Relaxed structures: Pm-3m HfRu(100) on Pm-3n Mo3Ga(100)

9 cells of HfRu(100) on 4 of Mo3Ga(100), with [001] along [010]; the film is strained by +2.2% and +2.2% in the plane and −0.8% along its normal. The learned potential PET-MAD placed the film on the substrate, for up to three pairs of terminations. DFT then relaxed up to 6 Å on each side of the interface, with the rest of the substrate held and the rest of the film rigid, and the same atoms of each slab alone.

The interface (20 Ga, 36 Hf, 60 Mo and 36 Ru atoms), relaxed in r2SCAN+rVV10:
152
Lattice="9.8703 0 0 0 9.8703 0 0 0 38.4" pbc="T T F"
Ga 2.462 2.466 7.492
Ga 7.397 2.466 7.492
Ga 2.462 7.401 7.492
Ga 7.397 7.401 7.492
Mo 3.706 0 7.843
Mo 8.641 0 7.843
Mo 1.228 4.93 7.843
Mo 3.706 4.935 7.843
Mo 6.163 4.93 7.843
Mo 8.641 4.935 7.843
Mo 1.228 9.865 7.843
Mo 6.163 9.865 7.843
Mo 4.932 2.465 8.702
Mo 9.868 2.465 8.702
Mo 4.932 7.4 8.702
Mo 9.868 7.4 8.702
Mo 2.467 1.244 10.037
Mo 7.402 1.244 10.037
Mo 2.468 3.691 10.036
Mo 7.403 3.691 10.036
Mo 2.467 6.18 10.037
Mo 7.402 6.18 10.037
Mo 2.468 8.626 10.036
Mo 7.403 8.626 10.036
Ga 0.001 -0.001 10.136
Ga 4.936 -0.001 10.136
Ga 0.001 4.935 10.136
Ga 4.936 4.935 10.136
Mo -0.001 2.467 11.249
Mo 4.935 2.467 11.249
Mo -0.001 7.403 11.249
Mo 4.935 7.403 11.249
Mo 1.234 0 12.498
Mo 3.701 0 12.498
Mo 6.169 0 12.498
Mo 8.636 0 12.498
Ga 2.468 2.468 12.498
Ga 7.403 2.468 12.498
Mo 1.234 4.935 12.498
Mo 3.701 4.935 12.498
Mo 6.169 4.935 12.498
Mo 8.636 4.935 12.498
Ga 2.468 7.403 12.498
Ga 7.403 7.403 12.498
Mo 0.004 2.45 13.728
Mo 0.003 7.42 13.727
Mo 4.943 2.437 13.76
Mo 4.941 7.434 13.752
Mo 2.488 1.222 14.95
Mo 2.466 3.702 14.903
Ga 4.953 4.933 14.891
Ga 9.864 4.935 14.891
Mo 2.467 6.164 14.899
Mo 2.485 8.649 14.94
Ga 0.025 0.001 14.995
Mo 7.421 1.229 15.024
Mo 7.401 3.675 14.972
Mo 7.399 6.191 14.969
Mo 7.423 8.636 15.021
Ga 4.951 0.004 15.076
Mo 9.846 2.481 16.2
Mo 4.968 7.411 16.23
Mo 9.842 7.39 16.196
Mo 4.973 2.461 16.252
Mo 3.625 4.937 17.203
Ga 2.442 2.44 17.282
Mo 1.195 4.934 17.297
Mo 6.204 4.936 17.283
Mo 8.641 4.934 17.262
Ga 2.426 7.435 17.263
Mo 1.248 0.005 17.54
Mo 8.738 9.866 17.477
Ga 7.357 2.48 17.612
Ga 7.358 7.382 17.615
Mo 6.256 9.856 17.605
Mo 3.798 9.865 17.702
Mo 0.163 2.617 18.686
Mo 4.539 2.976 18.742
Mo 4.523 6.944 18.686
Mo 0.172 7.264 18.686
Ru 2.347 1.59 19.714
Ru 2.349 8.302 19.702
Ru 8.251 1.432 19.848
Ru 2.221 4.941 19.77
Ru 8.645 4.981 19.841
Ru 5.362 4.978 19.924
Ru 8.257 8.39 19.873
Ru 5.394 1.281 19.988
Ru 5.404 8.519 20.069
Hf 0.361 0.005 21.023
Hf 0.416 3.31 21.344
Hf 6.974 3.281 21.302
Hf 0.427 6.578 21.354
Hf 6.988 6.581 21.373
Hf 3.619 0.005 21.52
Hf 3.693 3.283 21.469
Hf 3.694 6.599 21.468
Hf 6.997 0.001 21.661
Ru 2.022 1.652 22.978
Ru 8.646 1.666 22.983
Ru 2.046 4.939 22.998
Ru 5.357 4.934 23.015
Ru 8.641 4.934 22.996
Ru 2.023 8.226 22.982
Ru 8.649 8.211 22.995
Ru 5.333 1.659 23.061
Ru 5.331 8.215 23.081
Hf 0.406 0.004 24.497
Hf 3.685 0.002 24.623
Hf 0.405 3.293 24.553
Hf 3.696 3.297 24.6
Hf 7 3.298 24.556
Hf 0.407 6.581 24.557
Hf 3.696 6.577 24.602
Hf 6.999 6.574 24.575
Hf 6.998 0.002 24.668
Ru 2.053 1.647 26.182
Ru 5.343 1.647 26.182
Ru 8.634 1.647 26.182
Ru 2.053 4.937 26.182
Ru 5.343 4.937 26.182
Ru 8.634 4.937 26.182
Ru 2.053 8.227 26.182
Ru 5.343 8.227 26.182
Ru 8.634 8.227 26.182
Hf 0.411 0.003 27.755
Hf 3.701 0.003 27.755
Hf 6.992 0.003 27.755
Hf 0.411 3.293 27.755
Hf 3.701 3.293 27.755
Hf 6.992 3.293 27.755
Hf 0.411 6.583 27.755
Hf 3.701 6.583 27.755
Hf 6.992 6.583 27.755
Ru 2.054 1.645 29.437
Ru 5.345 1.645 29.437
Ru 8.635 1.645 29.437
Ru 2.054 4.935 29.437
Ru 5.345 4.935 29.437
Ru 8.635 4.935 29.437
Ru 2.054 8.225 29.437
Ru 5.345 8.225 29.437
Ru 8.635 8.225 29.437
Hf 0.412 0.006 30.905
Hf 3.702 0.006 30.905
Hf 6.992 0.006 30.905
Hf 0.412 3.296 30.905
Hf 3.702 3.296 30.905
Hf 6.992 3.296 30.905
Hf 0.412 6.586 30.905
Hf 3.702 6.586 30.905
Hf 6.992 6.586 30.905

The strained slab of Pm-3m HfRu(100) alone (36 Hf and 36 Ru atoms), relaxed in r2SCAN+rVV10:
72
Lattice="9.8703 0 0 0 9.8703 0 0 0 24" pbc="T T F"
Ru 5.384 1.642 6.617
Ru 2.09 1.651 6.621
Ru 8.682 1.659 6.62
Ru 2.087 4.935 6.617
Ru 5.394 4.949 6.617
Ru 8.676 4.936 6.622
Ru 2.103 8.237 6.617
Ru 5.387 8.232 6.623
Ru 8.668 8.227 6.617
Hf 0.45 0.005 7.898
Hf 3.741 0.007 7.904
Hf 7.032 0.007 7.9
Hf 0.451 3.296 7.908
Hf 3.742 3.296 7.894
Hf 7.03 3.295 7.9
Hf 0.451 6.587 7.896
Hf 3.74 6.586 7.897
Hf 7.032 6.586 7.905
Ru 2.096 1.651 9.6
Ru 5.386 1.652 9.598
Ru 8.675 1.651 9.6
Ru 2.096 4.942 9.598
Ru 5.385 4.941 9.598
Ru 8.676 4.942 9.601
Ru 2.095 8.231 9.598
Ru 5.386 8.231 9.601
Ru 8.676 8.232 9.598
Hf 0.45 0.006 11.104
Hf 3.741 0.006 11.105
Hf 7.031 0.006 11.104
Hf 0.45 3.296 11.107
Hf 3.741 3.296 11.102
Hf 7.03 3.296 11.104
Hf 0.451 6.587 11.103
Hf 3.74 6.586 11.103
Hf 7.031 6.586 11.105
Ru 2.096 1.651 12.732
Ru 5.386 1.651 12.732
Ru 8.676 1.651 12.732
Ru 2.096 4.941 12.732
Ru 5.386 4.941 12.732
Ru 8.676 4.941 12.732
Ru 2.096 8.231 12.732
Ru 5.386 8.231 12.732
Ru 8.676 8.231 12.732
Hf 0.454 0.007 14.305
Hf 3.744 0.007 14.305
Hf 7.034 0.007 14.305
Hf 0.454 3.297 14.305
Hf 3.744 3.297 14.305
Hf 7.034 3.297 14.305
Hf 0.454 6.587 14.305
Hf 3.744 6.587 14.305
Hf 7.034 6.587 14.305
Ru 2.097 1.649 15.988
Ru 5.387 1.649 15.988
Ru 8.677 1.649 15.988
Ru 2.097 4.939 15.988
Ru 5.387 4.939 15.988
Ru 8.677 4.939 15.988
Ru 2.097 8.229 15.988
Ru 5.387 8.229 15.988
Ru 8.677 8.229 15.988
Hf 0.454 0.01 17.456
Hf 3.744 0.01 17.456
Hf 7.034 0.01 17.456
Hf 0.454 3.3 17.456
Hf 3.744 3.3 17.456
Hf 7.034 3.3 17.456
Hf 0.454 6.59 17.456
Hf 3.744 6.59 17.456
Hf 7.034 6.59 17.456

The interface (20 Ga, 36 Hf, 60 Mo and 36 Ru atoms), relaxed in r2SCAN+rVV10:
152
Lattice="9.8703 0 0 0 9.8703 0 0 0 38.4" pbc="T T F"
Mo 4.912 2.463 7.314
Mo 9.847 2.463 7.314
Mo 4.912 7.398 7.314
Mo 9.847 7.398 7.314
Ga 0.001 -0.001 8.335
Ga 4.936 -0.001 8.335
Ga 0.001 4.934 8.335
Ga 4.936 4.934 8.335
Mo 2.471 1.248 8.481
Mo 7.407 1.248 8.481
Mo 2.471 3.688 8.48
Mo 7.407 3.688 8.48
Mo 2.471 6.183 8.481
Mo 7.407 6.183 8.481
Mo 2.471 8.624 8.48
Mo 7.407 8.624 8.48
Mo 0.002 2.469 9.61
Mo 4.938 2.469 9.61
Mo 0.002 7.404 9.61
Mo 4.938 7.404 9.61
Mo 1.227 0.002 10.86
Mo 3.708 0.001 10.856
Mo 6.162 0.002 10.86
Mo 8.643 0.001 10.856
Ga 2.47 2.469 10.902
Ga 7.406 2.469 10.902
Mo 1.227 4.937 10.86
Mo 3.708 4.936 10.856
Mo 6.162 4.937 10.86
Mo 8.643 4.936 10.856
Ga 2.47 7.404 10.902
Ga 7.406 7.404 10.902
Mo 0.002 2.467 12.129
Mo 4.937 2.467 12.129
Mo 0.002 7.402 12.129
Mo 4.937 7.402 12.129
Ga 0 0 13.333
Ga 4.935 0 13.333
Mo 2.468 1.234 13.333
Mo 7.403 1.234 13.333
Mo 2.468 3.701 13.333
Mo 7.403 3.701 13.333
Ga 0 4.935 13.333
Ga 4.935 4.935 13.333
Mo 2.468 6.169 13.333
Mo 7.403 6.169 13.333
Mo 2.468 8.636 13.333
Mo 7.403 8.636 13.333
Mo 4.935 2.464 14.637
Mo 9.865 2.473 14.566
Mo 4.935 7.407 14.637
Mo 9.865 7.397 14.566
Mo 1.229 4.935 15.744
Mo 8.616 4.935 15.726
Mo 1.22 0 15.756
Mo 3.71 0 15.814
Mo 6.162 0 15.831
Mo 8.651 0 15.778
Ga 2.489 2.487 15.765
Ga 7.384 2.478 15.756
Mo 3.685 4.935 15.827
Mo 6.154 4.935 15.828
Ga 2.489 7.383 15.765
Ga 7.384 7.392 15.756
Mo 9.867 2.414 17.064
Mo 9.868 7.454 17.062
Mo 4.955 2.455 17.248
Mo 4.956 7.415 17.247
Ga 9.81 4.934 17.997
Mo 2.361 1.192 18.053
Mo 7.522 1.21 18.096
Mo 2.362 8.678 18.053
Mo 7.522 8.659 18.095
Mo 2.358 3.691 18.25
Mo 7.403 3.69 18.192
Mo 2.358 6.179 18.25
Mo 7.404 6.18 18.192
Ga 4.904 4.936 18.279
Ga 9.856 9.869 18.426
Ga 4.922 0 18.488
Ru 0.294 2.191 19.624
Ru 0.295 7.675 19.619
Ru 6.324 1.766 20.132
Ru 6.323 8.105 20.132
Ru 3.466 1.818 20.151
Ru 3.465 8.052 20.151
Ru 0.173 4.934 20.334
Ru 3.383 4.935 20.322
Ru 6.517 4.935 20.294
Hf 1.6 0 21.143
Hf 8.173 0 21.193
Hf 8.262 3.272 21.477
Hf 8.262 6.598 21.477
Hf 4.89 0 21.621
Hf 1.707 3.283 21.625
Hf 1.707 6.587 21.625
Hf 4.963 3.316 21.727
Hf 4.963 6.555 21.727
Ru 9.869 1.621 23.069
Ru 9.869 8.249 23.069
Ru 3.299 1.628 23.219
Ru 6.605 1.626 23.185
Ru 3.299 8.242 23.219
Ru 6.605 8.245 23.185
Ru 0.008 4.935 23.256
Ru 3.312 4.935 23.311
Ru 6.625 4.935 23.271
Hf 1.642 0 24.629
Hf 8.252 0 24.63
Hf 8.253 3.278 24.713
Hf 8.253 6.591 24.713
Hf 4.954 0 24.758
Hf 1.649 3.278 24.759
Hf 4.961 3.279 24.803
Hf 1.649 6.591 24.759
Hf 4.961 6.59 24.803
Ru 0.019 1.645 26.356
Ru 3.309 1.645 26.356
Ru 6.599 1.645 26.356
Ru 0.019 4.935 26.356
Ru 3.309 4.935 26.356
Ru 6.599 4.935 26.356
Ru 0.019 8.225 26.356
Ru 3.309 8.225 26.356
Ru 6.599 8.225 26.356
Hf 1.667 0 27.93
Hf 4.957 0 27.93
Hf 8.248 0 27.93
Hf 1.667 3.291 27.93
Hf 4.957 3.291 27.93
Hf 8.248 3.291 27.93
Hf 1.667 6.581 27.93
Hf 4.957 6.581 27.93
Hf 8.248 6.581 27.93
Ru 0.02 1.642 29.612
Ru 3.31 1.642 29.612
Ru 6.601 1.642 29.612
Ru 0.02 4.933 29.612
Ru 3.31 4.933 29.612
Ru 6.601 4.933 29.612
Ru 0.02 8.223 29.612
Ru 3.31 8.223 29.612
Ru 6.601 8.223 29.612
Hf 1.668 0.003 31.08
Hf 4.958 0.003 31.08
Hf 8.248 0.003 31.08
Hf 1.668 3.293 31.08
Hf 4.958 3.293 31.08
Hf 8.248 3.293 31.08
Hf 1.668 6.584 31.08
Hf 4.958 6.584 31.08
Hf 8.248 6.584 31.08

The interface (20 Ga, 36 Hf, 60 Mo and 36 Ru atoms), relaxed in r2SCAN+rVV10:
152
Lattice="9.8703 0 0 0 9.8703 0 0 0 38.4" pbc="T T F"
Ga 2.462 2.466 7.337
Ga 7.397 2.466 7.337
Ga 2.462 7.401 7.337
Ga 7.397 7.401 7.337
Mo 3.706 0 7.688
Mo 8.641 0 7.688
Mo 1.228 4.93 7.688
Mo 3.706 4.935 7.688
Mo 6.163 4.93 7.688
Mo 8.641 4.935 7.688
Mo 1.228 9.865 7.688
Mo 6.163 9.865 7.688
Mo 4.932 2.465 8.547
Mo 9.868 2.465 8.547
Mo 4.932 7.4 8.547
Mo 9.868 7.4 8.547
Mo 2.467 1.244 9.882
Mo 7.402 1.244 9.882
Mo 2.468 3.691 9.881
Mo 7.403 3.691 9.881
Mo 2.467 6.18 9.882
Mo 7.402 6.18 9.882
Mo 2.468 8.626 9.881
Mo 7.403 8.626 9.881
Ga 0.001 -0.001 9.981
Ga 4.936 -0.001 9.981
Ga 0.001 4.935 9.981
Ga 4.936 4.935 9.981
Mo -0.001 2.467 11.094
Mo 4.935 2.467 11.094
Mo -0.001 7.403 11.094
Mo 4.935 7.403 11.094
Mo 1.234 0 12.343
Mo 3.701 0 12.343
Mo 6.169 0 12.343
Mo 8.636 0 12.343
Ga 2.468 2.468 12.343
Ga 7.403 2.468 12.343
Mo 1.234 4.935 12.343
Mo 3.701 4.935 12.343
Mo 6.169 4.935 12.343
Mo 8.636 4.935 12.343
Ga 2.468 7.403 12.343
Ga 7.403 7.403 12.343
Mo 0.01 2.51 13.605
Mo 4.925 2.51 13.604
Mo 0.01 7.36 13.604
Mo 4.925 7.36 13.603
Ga 0.03 0 14.699
Ga 4.906 0 14.699
Mo 7.403 1.243 14.732
Mo 7.403 8.626 14.733
Mo 2.468 1.261 14.833
Mo 7.403 3.718 14.797
Mo 7.403 6.152 14.797
Mo 2.468 8.609 14.833
Mo 2.467 3.689 14.895
Ga 4.943 4.934 14.876
Ga 9.862 4.935 14.877
Mo 2.467 6.181 14.895
Mo 0.022 2.471 16.077
Mo 4.913 2.471 16.076
Mo 0.022 7.398 16.076
Mo 4.913 7.398 16.073
Mo 6.196 9.868 16.958
Mo 8.609 9.869 16.957
Mo 1.245 -0.001 17.121
Mo 3.689 -0.001 17.12
Ga 7.402 2.577 17.13
Ga 7.401 7.291 17.131
Mo 1.258 4.935 17.326
Mo 3.678 4.937 17.325
Mo 6.143 4.934 17.518
Mo 8.662 4.934 17.521
Ga 2.468 2.417 17.585
Ga 2.469 7.455 17.59
Mo 5.434 1.783 18.554
Mo 9.367 1.783 18.555
Mo 5.427 8.079 18.551
Mo 9.37 8.082 18.553
Hf 7.399 3.367 20.027
Hf 7.399 6.497 20.026
Hf 0.862 3.402 20.098
Hf 4.067 3.402 20.098
Hf 0.861 6.46 20.099
Hf 4.066 6.458 20.1
Hf 0.956 9.867 20.138
Hf 3.971 9.867 20.136
Hf 7.399 9.866 20.059
Ru 2.464 1.672 21.719
Ru 5.744 1.654 21.658
Ru 9.053 1.654 21.658
Ru 5.761 4.931 21.691
Ru 9.036 4.931 21.69
Ru 2.464 8.19 21.72
Ru 5.744 8.207 21.657
Ru 9.053 8.207 21.658
Ru 2.464 4.93 21.764
Hf 0.808 3.276 23.309
Hf 4.119 3.276 23.309
Hf 7.399 3.271 23.273
Hf 0.808 6.585 23.309
Hf 4.119 6.586 23.309
Hf 7.399 6.59 23.273
Hf 0.804 9.866 23.295
Hf 4.122 9.866 23.295
Hf 7.398 9.866 23.262
Ru 5.76 1.637 24.847
Ru 9.036 1.637 24.847
Ru 5.76 4.931 24.85
Ru 9.037 4.931 24.85
Ru 5.76 8.224 24.847
Ru 9.036 8.224 24.847
Ru 2.463 1.641 24.86
Ru 2.463 4.931 24.867
Ru 2.463 8.221 24.86
Hf 0.818 3.286 26.487
Hf 4.108 3.286 26.487
Hf 7.398 3.286 26.487
Hf 0.818 6.576 26.487
Hf 4.108 6.576 26.487
Hf 7.398 6.576 26.487
Hf 0.818 9.866 26.487
Hf 4.108 9.866 26.487
Hf 7.398 9.866 26.487
Ru 2.464 1.639 27.998
Ru 5.754 1.639 27.998
Ru 9.044 1.639 27.998
Ru 2.464 4.929 27.998
Ru 5.754 4.929 27.998
Ru 9.044 4.929 27.998
Ru 2.464 8.219 27.998
Ru 5.754 8.219 27.998
Ru 9.044 8.219 27.998
Hf 0.82 3.283 29.738
Hf 4.11 3.283 29.738
Hf 7.4 3.283 29.738
Hf 0.82 6.573 29.738
Hf 4.11 6.573 29.738
Hf 7.4 6.573 29.738
Hf 0.82 9.863 29.738
Hf 4.11 9.863 29.738
Hf 7.4 9.863 29.738
Ru 2.463 1.637 31.023
Ru 5.753 1.637 31.023
Ru 9.043 1.637 31.023
Ru 2.463 4.927 31.023
Ru 5.753 4.927 31.023
Ru 9.043 4.927 31.023
Ru 2.463 8.217 31.023
Ru 5.753 8.217 31.023
Ru 9.043 8.217 31.023

The strained slab of Pm-3m HfRu(100) alone (36 Hf and 36 Ru atoms), relaxed in r2SCAN+rVV10:
72
Lattice="9.8703 0 0 0 9.8703 0 0 0 24" pbc="T T F"
Hf 4.108 0.001 6.62
Hf 0.812 3.286 6.617
Hf 4.102 3.286 6.612
Hf 7.388 3.283 6.614
Hf 0.812 6.567 6.623
Hf 4.103 6.571 6.62
Hf 7.39 6.569 6.623
Hf 0.816 9.867 6.626
Hf 7.391 9.867 6.622
Ru 2.453 1.635 8.046
Ru 5.744 1.643 8.04
Ru 9.038 1.634 8.045
Ru 2.458 4.929 8.041
Ru 5.749 4.936 8.05
Ru 9.034 4.929 8.043
Ru 2.452 8.222 8.045
Ru 5.745 8.22 8.043
Ru 9.035 8.218 8.044
Hf 0.809 3.283 9.751
Hf 4.099 3.286 9.75
Hf 7.389 3.285 9.751
Hf 0.807 6.574 9.752
Hf 4.098 6.575 9.752
Hf 7.387 6.574 9.754
Hf 0.808 9.864 9.755
Hf 4.096 9.865 9.752
Hf 7.388 9.864 9.752
Ru 2.453 1.64 11.269
Ru 5.742 1.641 11.266
Ru 9.033 1.64 11.268
Ru 2.453 4.93 11.267
Ru 5.742 4.93 11.27
Ru 9.033 4.929 11.267
Ru 2.452 8.22 11.268
Ru 5.742 8.22 11.268
Ru 9.032 8.22 11.268
Hf 0.806 3.286 12.923
Hf 4.096 3.286 12.923
Hf 7.386 3.286 12.923
Hf 0.806 6.576 12.923
Hf 4.096 6.576 12.923
Hf 7.386 6.576 12.923
Hf 0.806 9.866 12.923
Hf 4.096 9.866 12.923
Hf 7.386 9.866 12.923
Ru 2.452 1.639 14.434
Ru 5.742 1.639 14.434
Ru 9.033 1.639 14.434
Ru 2.452 4.929 14.434
Ru 5.742 4.929 14.434
Ru 9.033 4.929 14.434
Ru 2.452 8.219 14.434
Ru 5.742 8.219 14.434
Ru 9.033 8.219 14.434
Hf 0.808 3.283 16.174
Hf 4.098 3.283 16.174
Hf 7.388 3.283 16.174
Hf 0.808 6.573 16.174
Hf 4.098 6.573 16.174
Hf 7.388 6.573 16.174
Hf 0.808 9.863 16.174
Hf 4.098 9.863 16.174
Hf 7.388 9.863 16.174
Ru 2.451 1.637 17.459
Ru 5.742 1.637 17.459
Ru 9.032 1.637 17.459
Ru 2.451 4.927 17.459
Ru 5.742 4.927 17.459
Ru 9.032 4.927 17.459
Ru 2.451 8.217 17.459
Ru 5.742 8.217 17.459
Ru 9.032 8.217 17.459
